Relaxed surfaces of TaRu2Al2 (I4/mmm)

Miller indices refer to the conventional cell with roughly a = 3.1 Å, c = 14.7 Å. A slab's termination, or an adsorbate's site, needn't be the most stable one. Unless it was free, the lattice is the bulk crystal's, which may come from another functional.

A (001) slab (2 Al, 2 Ru and 1 Ta atoms), relaxed in RPBE:
5
Lattice="3.1175 0 0 0 3.1175 0 0 0 20.9696" pbc="T T F"
Al 0 0 7.477
Ru 1.559 1.559 8.766
Ta 0 0 10.485
Ru 1.559 1.559 12.204
Al 0 0 13.492

A (001) slab with H added as an adsorbate (8 Al, 1 H, 8 Ru and 4 Ta atoms), relaxed in RPBE with the first 12 atoms held:
21
Lattice="6.2351 0 0 0 6.2351 0 0 0 20.9696" pbc="T T F"
Al 0 0 6.227
Al 3.118 0 6.227
Al 0 3.118 6.227
Al 3.118 3.118 6.227
Ru 1.559 1.559 7.516
Ru 4.676 1.559 7.516
Ru 1.559 4.676 7.516
Ru 4.676 4.676 7.516
Ta 0 0 9.235
Ta 3.118 0 9.235
Ta 0 3.118 9.235
Ta 3.118 3.118 9.235
Ru 1.547 1.547 10.892
Ru 4.688 1.547 10.891
Ru 1.547 4.688 10.891
Ru 4.688 4.688 10.891
Al 3.118 0 12.197
Al 0 3.118 12.197
Al 3.118 3.118 12.183
Al 0 0 12.481
H 6.234 6.234 14.096

A (001) slab with CO added as an adsorbate (8 Al, 1 C, 1 O, 8 Ru and 4 Ta atoms), relaxed in RPBE with the first 12 atoms held:
22
Lattice="6.2351 0 0 0 6.2351 0 0 0 20.9696" pbc="T T F"
Al 0 0 6.227
Al 3.118 0 6.227
Al 0 3.118 6.227
Al 3.118 3.118 6.227
Ru 1.559 1.559 7.516
Ru 4.676 1.559 7.516
Ru 1.559 4.676 7.516
Ru 4.676 4.676 7.516
Ta 0 0 9.235
Ta 3.118 0 9.235
Ta 0 3.118 9.235
Ta 3.118 3.118 9.235
Ru 1.559 1.491 10.721
Ru 1.559 4.676 10.753
Ru 4.676 1.608 10.898
Ru 4.676 4.699 10.964
Al 3.118 0.02 12.325
Al 6.234 0.02 12.325
Al 0.113 3.124 12.281
Al 3.004 3.124 12.281
C 1.559 1.134 12.937
O 1.559 2.512 13.49

A (001) slab with CO added as an adsorbate (8 Al, 1 C, 1 O, 8 Ru and 4 Ta atoms), relaxed in RPBE with the first 12 atoms held:
22
Lattice="6.2351 0 0 0 6.2351 0 0 0 20.9696" pbc="T T F"
Al 0 0 6.227
Al 3.118 0 6.227
Al 0 3.118 6.227
Al 3.118 3.118 6.227
Ru 1.559 1.559 7.516
Ru 4.676 1.559 7.516
Ru 1.559 4.676 7.516
Ru 4.676 4.676 7.516
Ta 0 0 9.235
Ta 3.118 0 9.235
Ta 0 3.118 9.235
Ta 3.118 3.118 9.235
Ru 1.548 1.548 10.939
Ru 4.687 1.548 10.939
Ru 1.548 4.687 10.939
Ru 4.687 4.687 10.939
Al 3.118 0 12.231
Al 0 3.117 12.231
Al 3.118 3.117 12.21
Al 0.001 -0.001 12.321
C 6.233 0.001 14.352
O 6.232 0.003 15.509
